Relaxed structures from a DFT study of interstitial Ta at the Frank partial of interstitial type in Si (Fd-3m)

They can include metastable forms and reference structures, such as a clean host or a free molecule. Learned potentials proposed many of the starting structures, and made any amorphous part.

The defect in the dipole's cell (Si624Ta, charge +3), relaxed in r2SCAN:
625
Lattice="20.0514 -20.3168 -0.0005 20.2121 20.3168 -0.0013 0 0 15.3992" pbc="T T T"
Si 25.357 -12.395 0.021
Si 25.374 -10.052 0.05
Si 18.655 -9.755 0.02
Si 14.127 -9.159 0.009
Si 20.906 -9.002 0.035
Si 14.147 -6.769 0.043
Si 23.302 5.955 0.034
Si 18.805 9.013 0.03
Si 21.048 9.777 0.007
Si 14.354 12.365 0.02
Si 27.663 -9.543 0.086
Si 27.67 -7.163 0.09
Si 29.962 -6.695 0.081
Si 20.941 -6.649 0.066
Si 23.224 -5.955 0.078
Si 16.381 -5.9 0.061
Si 29.982 -4.348 0.109
Si 23.279 -3.572 0.103
Si 16.394 -3.522 0.107
Si 25.579 -2.851 0.116
Si 11.812 -2.815 0.117
Si 18.67 -2.74 0.107
Si 20.928 0.39 0.123
Si 21.005 2.762 0.09
Si 27.765 3.13 0.106
Si 16.451 3.592 0.12
Si 23.266 3.576 0.067
Si 16.498 5.966 0.086
Si 9.777 6.547 0.123
Si 18.774 6.664 0.061
Si 12.051 7.108 0.106
Si 12.05 9.485 0.086
Si 14.336 10.023 0.051
Si 18.677 -0.368 0.152
Si 25.4 -0.415 0.182
Si 14.167 2.878 0.154
Si 9.76 4.148 0.174
Si 14.182 0.462 0.265
Si 11.921 -0.302 0.421
Si 27.381 0.802 0.706
Si 8.307 -1.339 1.479
Si 6.02 -1.132 1.607
Ta 29.212 -0.59 1.641
Si 31.248 1.289 1.637
Si 5.959 1.131 1.674
Si 33.573 1.096 1.719
Si 22.094 18.354 1.748
Si 19.742 -19.145 1.778
Si 6.393 -4.758 1.845
Si 8.513 -3.634 1.843
Si 35.861 -1.965 1.791
Si 33.734 -1.163 1.759
Si 3.849 1.964 1.756
Si 37.804 1.978 1.768
Si 22.139 16.014 1.843
Si 19.945 19.161 1.773
Si 24.114 -16.051 1.883
Si 17.556 -15.996 1.859
Si 19.752 -15.196 1.872
Si 13.072 -13.211 1.883
Si 26.44 -13.249 1.946
Si 19.755 -12.864 1.907
Si 15.26 -12.236 1.9
Si 21.991 -12.133 1.924
Si 15.279 -9.875 1.931
Si 10.819 -9.549 1.896
Si 17.509 -9.017 1.947
Si 10.868 -7.175 1.891
Si 33.356 -4.783 1.914
Si 35.643 -4.271 1.885
Si 31.143 3.649 1.863
Si 6.362 4.741 1.907
Si 33.289 4.767 1.859
Si 26.644 6.278 1.927
Si 28.831 7.282 1.889
Si 22.193 9.049 1.937
Si 28.891 9.648 1.891
Si 24.415 9.92 1.918
Si 17.719 12.139 1.921
Si 24.432 12.271 1.887
Si 19.95 12.881 1.898
Si 13.276 13.209 1.949
Si 26.619 13.234 1.868
Si 19.947 15.212 1.863
Si 28.746 -10.454 2.016
Si 22.022 -9.795 1.956
Si 24.301 -9.168 1.974
Si 31.025 -7.558 2.022
Si 24.341 -6.797 1.996
Si 17.532 -6.656 1.982
Si 26.629 -6.179 2.008
Si 12.993 -6.026 1.971
Si 19.795 -5.879 1.993
Si 26.723 -3.752 2.011
Si 12.981 -3.593 2.032
Si 19.831 -3.518 2.027
Si 29.057 -3.187 1.981
Si 22.12 -2.777 2.029
Si 15.242 -2.74 2.04
Si 17.591 2.793 2.049
Si 24.403 2.823 2.001
Si 19.872 3.534 2.024
Si 26.58 3.919 1.972
Si 19.911 5.896 1.99
Si 13.114 6.183 2.036
Si 22.165 6.69 1.969
Si 15.395 6.807 2.009
Si 8.699 7.482 2.034
Si 15.421 9.167 1.979
Si 17.694 9.805 1.954
Si 10.975 10.391 2.018
Si 22.025 -0.402 2.051
Si 17.57 0.418 2.103
Si 24.235 0.408 2.057
Si 10.792 3.145 2.132
Si 13.075 3.781 2.072
Si 15.308 -0.348 2.164
Si 10.883 0.711 2.422
Si 27.421 0.907 3.176
Si 8.831 -0.07 3.343
Si 5.039 -1.92 3.554
Si 30.969 0.033 3.648
Si 7.158 1.595 3.592
Si 34.632 1.927 3.618
Si 20.756 -18.336 3.704
Si 32.611 -1.658 3.713
Si 2.883 -1.151 3.663
Si 36.862 -1.15 3.705
Si 2.845 1.163 3.682
Si 36.797 1.165 3.68
Si 18.948 18.348 3.706
Si 20.826 -15.994 3.792
Si 23.045 -15.254 3.81
Si 16.459 -15.229 3.786
Si 16.431 -12.904 3.821
Si 23.077 -12.94 3.845
Si 18.646 -12.092 3.834
Si 11.967 -10.208 3.823
Si 7.581 -7.679 3.803
Si 9.719 -6.531 3.808
Si 5.19 -4.21 3.761
Si 9.739 -4.142 3.792
Si 32.276 -3.942 3.845
Si 27.792 3.173 3.826
Si 7.439 3.883 3.828
Si 34.499 4.224 3.776
Si 29.961 4.253 3.792
Si 29.992 6.629 3.805
Si 32.133 7.748 3.808
Si 27.742 10.276 3.824
Si 21.059 12.116 3.827
Si 16.632 12.937 3.844
Si 23.267 12.935 3.811
Si 16.661 15.251 3.809
Si 23.232 15.254 3.774
Si 18.874 16.005 3.785
Si 25.36 -12.388 3.869
Si 25.379 -10.043 3.897
Si 18.661 -9.749 3.868
Si 27.667 -9.524 3.932
Si 14.13 -9.155 3.858
Si 20.913 -8.994 3.883
Si 27.674 -7.137 3.935
Si 14.15 -6.765 3.892
Si 20.952 -6.639 3.912
Si 16.385 -5.897 3.911
Si 23.239 -5.942 3.921
Si 23.313 -3.554 3.942
Si 25.629 -2.822 3.933
Si 25.491 -0.368 3.905
Si 23.284 3.57 3.942
Si 23.313 5.949 3.902
Si 16.499 5.966 3.937
Si 18.775 6.664 3.915
Si 25.527 6.87 3.903
Si 18.805 9.014 3.882
Si 25.566 9.245 3.863
Si 12.05 9.486 3.941
Si 21.049 9.777 3.862
Si 14.336 10.023 3.903
Si 14.355 12.365 3.875
Si 29.953 -6.603 3.951
Si 29.96 -4.217 3.954
Si 16.4 -3.519 3.956
Si 11.812 -2.815 3.969
Si 18.68 -2.737 3.957
Si 18.709 -0.366 4.023
Si 20.977 0.387 4.01
Si 21.022 2.76 3.954
Si 14.168 2.879 4.005
Si 16.453 3.593 3.974
Si 9.758 4.15 4.024
Si 9.776 6.548 3.974
Si 12.05 7.109 3.958
Si 28.791 -0.71 4.141
Si 14.182 0.463 4.118
Si 11.92 -0.302 4.273
Si 8.302 -1.338 5.329
Si 6.014 -1.131 5.457
Si 5.954 1.132 5.524
Si 31.496 1.407 5.5
Si 19.74 -19.142 5.627
Si 35.907 -1.977 5.641
Si 33.81 -1.135 5.616
Si 33.76 1.133 5.572
Si 3.843 1.965 5.606
Si 37.801 1.981 5.619
Si 22.093 18.358 5.6
Si 19.945 19.164 5.628
Si 24.112 -16.051 5.732
Si 17.552 -15.994 5.709
Si 19.749 -15.198 5.72
Si 13.087 -13.192 5.733
Si 15.271 -12.222 5.75
Si 10.818 -9.564 5.749
Si 10.869 -7.186 5.743
Si 6.392 -4.756 5.697
Si 35.651 -4.274 5.736
Si 8.512 -3.633 5.694
Si 31.177 3.699 5.706
Si 33.307 4.798 5.707
Si 28.838 7.238 5.75
Si 28.892 9.616 5.747
Si 24.431 12.275 5.745
Si 19.949 12.883 5.748
Si 26.618 13.236 5.723
Si 19.948 15.213 5.713
Si 22.138 16.018 5.692
Si 26.44 -13.247 5.794
Si 19.752 -12.867 5.756
Si 21.988 -12.137 5.772
Si 15.285 -9.865 5.781
Si 22.016 -9.801 5.805
Si 24.294 -9.178 5.823
Si 17.515 -9.01 5.796
Si 24.324 -6.812 5.847
Si 17.54 -6.648 5.83
Si 12.992 -6.03 5.821
Si 19.806 -5.872 5.84
Si 33.359 -4.776 5.769
Si 6.361 4.743 5.756
Si 19.915 5.894 5.843
Si 26.708 6.101 5.81
Si 22.17 6.686 5.828
Si 22.194 9.046 5.792
Si 15.421 9.167 5.829
Si 17.694 9.806 5.804
Si 24.413 9.925 5.785
Si 17.719 12.14 5.77
Si 13.277 13.217 5.801
Si 28.745 -10.446 5.863
Si 31.022 -7.533 5.87
Si 26.606 -6.197 5.859
Si 26.655 -3.782 5.888
Si 12.982 -3.596 5.882
Si 19.849 -3.508 5.871
Si 22.148 -2.774 5.873
Si 15.243 -2.742 5.889
Si 22.187 -0.397 5.906
Si 24.474 0.393 5.923
Si 17.596 2.791 5.901
Si 24.465 2.788 5.858
Si 19.879 3.531 5.879
Si 26.706 3.667 5.865
Si 13.074 3.78 5.921
Si 13.114 6.181 5.884
Si 15.394 6.806 5.859
Si 8.698 7.488 5.881
Si 10.971 10.408 5.864
Si 28.975 -3.336 6.017
Si 15.311 -0.349 6.014
Si 17.575 0.416 5.955
Si 10.791 3.145 5.981
Si 10.88 0.711 6.272
Si 29.011 -0.984 6.47
Si 8.827 -0.069 7.192
Si 30.967 0.034 7.312
Si 5.036 -1.917 7.406
Si 7.154 1.596 7.441
Si 32.621 -1.627 7.529
Si 2.88 -1.148 7.517
Si 2.838 1.165 7.534
Si 34.695 1.942 7.511
Si 20.747 -18.336 7.56
Si 20.821 -15.994 7.643
Si 16.46 -15.224 7.639
Si 5.188 -4.206 7.611
Si 9.739 -4.146 7.641
Si 36.869 -1.15 7.569
Si 36.839 1.165 7.559
Si 34.501 4.234 7.633
Si 27.795 12.628 7.65
Si 23.23 15.261 7.624
Si 18.878 16.006 7.636
Si 18.953 18.347 7.565
Si 23.042 -15.256 7.66
Si 16.432 -12.902 7.673
Si 23.074 -12.941 7.695
Si 25.358 -12.391 7.719
Si 18.645 -12.094 7.685
Si 11.964 -10.227 7.675
Si 25.375 -10.047 7.748
Si 18.657 -9.753 7.719
Si 14.127 -9.162 7.708
Si 20.906 -9.004 7.733
Si 14.15 -6.77 7.742
Si 9.72 -6.535 7.657
Si 32.285 -3.916 7.691
Si 7.437 3.884 7.677
Si 29.959 4.176 7.659
Si 23.329 5.925 7.748
Si 29.987 6.569 7.665
Si 25.558 6.812 7.739
Si 32.125 7.724 7.661
Si 18.804 9.014 7.73
Si 25.581 9.205 7.702
Si 21.046 9.779 7.711
Si 27.745 10.263 7.673
Si 21.057 12.118 7.677
Si 14.355 12.365 7.724
Si 16.632 12.936 7.694
Si 23.263 12.943 7.661
Si 16.667 15.249 7.66
Si 27.665 -9.528 7.783
Si 27.669 -7.142 7.79
Si 20.938 -6.653 7.764
Si 29.959 -6.648 7.835
Si 23.219 -5.967 7.776
Si 16.387 -5.898 7.759
Si 23.268 -3.59 7.805
Si 16.405 -3.519 7.803
Si 25.557 -2.889 7.824
Si 11.812 -2.818 7.817
Si 18.688 -2.738 7.802
Si 21.029 0.379 7.836
Si 21.044 2.752 7.798
Si 27.906 2.823 7.776
Si 23.317 3.544 7.79
Si 16.451 3.592 7.821
Si 16.498 5.965 7.785
Si 9.774 6.549 7.821
Si 18.773 6.665 7.762
Si 12.048 7.109 7.803
Si 12.049 9.487 7.783
Si 14.335 10.024 7.752
Si 29.987 -4.278 7.91
Si 25.552 -0.464 7.899
Si 18.742 -0.368 7.855
Si 14.167 2.877 7.852
Si 9.756 4.15 7.872
Si 14.179 0.461 7.963
Si 11.918 -0.304 8.121
Si 27.812 0.277 8.109
Si 8.303 -1.338 9.177
Si 6.016 -1.13 9.306
Si 31.408 1.331 9.288
Si 5.95 1.132 9.375
Si 33.692 1.128 9.395
Si 19.748 -19.141 9.496
Si 6.391 -4.757 9.544
Si 8.511 -3.633 9.541
Si 35.882 -1.972 9.496
Si 33.779 -1.135 9.461
Si 3.838 1.964 9.46
Si 37.813 1.982 9.498
Si 22.137 16.023 9.542
Si 22.092 18.361 9.456
Si 19.943 19.165 9.489
Si 24.11 -16.052 9.582
Si 17.55 -15.993 9.563
Si 19.748 -15.199 9.573
Si 13.081 -13.208 9.585
Si 26.438 -13.249 9.644
Si 19.751 -12.868 9.608
Si 15.264 -12.231 9.601
Si 21.987 -12.14 9.624
Si 15.28 -9.873 9.631
Si 10.816 -9.572 9.598
Si 17.509 -9.016 9.647
Si 10.869 -7.192 9.591
Si 33.366 -4.772 9.608
Si 35.656 -4.274 9.584
Si 31.181 3.641 9.562
Si 6.359 4.741 9.606
Si 33.298 4.78 9.567
Si 28.838 7.216 9.598
Si 22.195 9.042 9.634
Si 28.893 9.599 9.596
Si 24.416 9.916 9.613
Si 17.719 12.139 9.62
Si 24.432 12.27 9.583
Si 19.947 12.885 9.597
Si 13.278 13.217 9.648
Si 26.618 13.235 9.567
Si 19.949 15.214 9.563
Si 28.744 -10.453 9.713
Si 22.013 -9.805 9.657
Si 24.291 -9.183 9.675
Si 31.032 -7.575 9.731
Si 24.318 -6.819 9.701
Si 17.533 -6.655 9.682
Si 26.603 -6.212 9.72
Si 12.992 -6.033 9.669
Si 19.796 -5.881 9.693
Si 26.64 -3.802 9.749
Si 12.982 -3.598 9.73
Si 19.833 -3.517 9.727
Si 22.123 -2.788 9.735
Si 15.245 -2.743 9.735
Si 17.597 2.789 9.743
Si 24.472 2.752 9.716
Si 19.88 3.528 9.716
Si 26.737 3.588 9.715
Si 19.915 5.891 9.685
Si 26.722 6.046 9.658
Si 13.113 6.178 9.729
Si 22.171 6.681 9.664
Si 15.392 6.805 9.706
Si 8.697 7.483 9.731
Si 15.42 9.165 9.676
Si 17.692 9.806 9.652
Si 10.977 10.379 9.718
Si 28.926 -3.195 9.827
Si 22.149 -0.411 9.778
Si 17.583 0.414 9.785
Si 24.421 0.354 9.812
Si 10.789 3.144 9.829
Si 13.073 3.778 9.767
Si 15.316 -0.35 9.854
Si 10.878 0.711 10.118
Si 28.802 -0.751 10.218
Si 8.829 -0.069 11.04
Si 30.847 0.03 11.129
Si 5.041 -1.916 11.255
Si 32.535 -1.623 11.35
Si 7.156 1.595 11.289
Si 20.751 -18.336 11.425
Si 36.85 -1.151 11.421
Si 2.885 -1.149 11.37
Si 2.842 1.164 11.394
Si 36.786 1.163 11.411
Si 34.622 1.922 11.352
Si 18.939 18.348 11.421
Si 20.823 -15.994 11.494
Si 23.043 -15.256 11.511
Si 16.453 -15.233 11.494
Si 16.426 -12.909 11.524
Si 23.074 -12.942 11.547
Si 18.64 -12.099 11.536
Si 11.963 -10.231 11.525
Si 9.719 -6.535 11.503
Si 5.188 -4.206 11.459
Si 9.739 -4.145 11.488
Si 32.282 -3.922 11.524
Si 7.437 3.883 11.527
Si 29.948 4.153 11.506
Si 34.493 4.22 11.49
Si 29.988 6.554 11.514
Si 32.122 7.719 11.511
Si 25.575 9.215 11.533
Si 27.743 10.265 11.514
Si 21.056 12.118 11.523
Si 27.794 12.63 11.495
Si 16.635 12.934 11.544
Si 23.261 12.945 11.499
Si 16.669 15.248 11.509
Si 23.229 15.262 11.469
Si 18.878 16.005 11.486
Si 25.358 -12.394 11.57
Si 25.375 -10.05 11.599
Si 18.652 -9.758 11.57
Si 27.665 -9.536 11.636
Si 14.124 -9.165 11.558
Si 20.902 -9.009 11.584
Si 27.667 -7.153 11.643
Si 14.147 -6.773 11.592
Si 20.932 -6.658 11.616
Si 29.949 -6.631 11.644
Si 23.213 -5.974 11.63
Si 16.382 -5.901 11.61
Si 21.026 2.754 11.642
Si 23.296 3.55 11.619
Si 23.319 5.931 11.588
Si 16.496 5.965 11.632
Si 18.771 6.665 11.606
Si 25.546 6.826 11.552
Si 18.802 9.014 11.577
Si 12.055 9.466 11.634
Si 21.044 9.779 11.553
Si 14.337 10.019 11.599
Si 14.359 12.361 11.568
Si 29.976 -4.247 11.679
Si 23.258 -3.598 11.662
Si 16.396 -3.523 11.655
Si 25.547 -2.899 11.688
Si 11.813 -2.817 11.664
Si 18.674 -2.742 11.655
Si 18.708 -0.371 11.704
Si 20.977 0.381 11.681
Si 27.883 2.802 11.686
Si 14.165 2.878 11.699
Si 16.45 3.592 11.665
Si 9.757 4.147 11.722
Si 9.775 6.545 11.671
Si 12.052 7.096 11.654
Si 25.508 -0.476 11.791
Si 14.179 0.461 11.805
Si 11.919 -0.304 11.965
Si 27.76 0.233 12.149
Si 8.308 -1.337 13.026
Si 31.309 1.305 13.137
Si 6.021 -1.131 13.157
Si 5.961 1.131 13.226
Si 19.724 -19.143 13.347
Si 35.839 -1.97 13.339
Si 33.719 -1.144 13.283
Si 33.61 1.118 13.252
Si 3.852 1.965 13.309
Si 37.778 1.976 13.347
Si 22.093 18.356 13.305
Si 19.944 19.163 13.335
Si 24.113 -16.05 13.433
Si 17.551 -15.998 13.412
Si 19.748 -15.201 13.423
Si 13.074 -13.214 13.435
Si 10.816 -9.565 13.444
Si 10.867 -7.186 13.439
Si 6.393 -4.755 13.391
Si 33.365 -4.782 13.445
Si 35.651 -4.276 13.428
Si 8.514 -3.632 13.39
Si 31.155 3.633 13.423
Si 33.287 4.769 13.422
Si 28.835 7.234 13.435
Si 28.891 9.614 13.44
Si 24.405 9.935 13.442
Si 24.428 12.283 13.422
Si 19.95 12.882 13.448
Si 26.617 13.239 13.411
Si 19.947 15.212 13.415
Si 22.138 16.016 13.394
Si 26.439 -13.25 13.495
Si 19.749 -12.869 13.458
Si 15.26 -12.235 13.452
Si 21.986 -12.14 13.474
Si 15.278 -9.876 13.481
Si 22.014 -9.804 13.507
Si 24.293 -9.183 13.526
Si 17.507 -9.019 13.497
Si 31.03 -7.576 13.545
Si 17.53 -6.657 13.532
Si 12.99 -6.031 13.519
Si 19.793 -5.882 13.544
Si 26.658 3.704 13.51
Si 6.362 4.74 13.456
Si 19.907 5.896 13.531
Si 26.689 6.126 13.487
Si 22.16 6.69 13.504
Si 22.189 9.05 13.478
Si 15.422 9.165 13.527
Si 17.694 9.804 13.503
Si 17.72 12.139 13.471
Si 13.277 13.209 13.488
Si 28.745 -10.458 13.563
Si 24.322 -6.818 13.551
Si 26.608 -6.211 13.572
Si 26.673 -3.798 13.593
Si 12.979 -3.597 13.58
Si 19.824 -3.519 13.578
Si 28.999 -3.277 13.639
Si 22.111 -2.784 13.585
Si 15.239 -2.743 13.587
Si 22.082 -0.407 13.619
Si 17.557 0.417 13.633
Si 24.322 0.384 13.63
Si 17.587 2.791 13.591
Si 24.426 2.784 13.557
Si 19.867 3.534 13.561
Si 13.076 3.777 13.62
Si 13.115 6.178 13.585
Si 15.395 6.805 13.557
Si 8.699 7.479 13.582
Si 10.977 10.377 13.552
Si 15.299 -0.35 13.703
Si 10.792 3.144 13.68
Si 10.885 0.71 13.968
Si 28.769 -0.97 14.322
Si 8.834 -0.072 14.892
Si 30.876 -0.06 14.999
Si 5.044 -1.92 15.104
Si 7.163 1.595 15.142
Si 32.571 -1.688 15.233
Si 2.889 -1.151 15.215
Si 2.847 1.162 15.234
Si 34.568 1.912 15.206
Si 20.759 -18.337 15.258
Si 20.826 -15.995 15.342
Si 16.455 -15.235 15.341
Si 7.58 -7.676 15.343
Si 5.191 -4.21 15.31
Si 9.739 -4.141 15.338
Si 36.836 -1.153 15.256
Si 36.749 1.161 15.263
Si 34.495 4.215 15.334
Si 23.233 15.254 15.322
Si 18.872 16.005 15.336
Si 18.929 18.349 15.259
Si 23.045 -15.256 15.361
Si 16.426 -12.911 15.373
Si 23.074 -12.943 15.396
Si 18.641 -12.097 15.385
Si 11.965 -10.214 15.374
Si 9.719 -6.529 15.352
Si 32.276 -3.979 15.373
Si 7.44 3.883 15.378
Si 29.942 4.223 15.357
Si 29.988 6.611 15.366
Si 25.508 6.897 15.38
Si 32.128 7.74 15.359
Si 25.556 9.263 15.369
Si 27.74 10.28 15.358
Si 21.059 12.116 15.375
Si 16.631 12.937 15.394
Si 23.268 12.934 15.355
Si 16.66 15.252 15.36
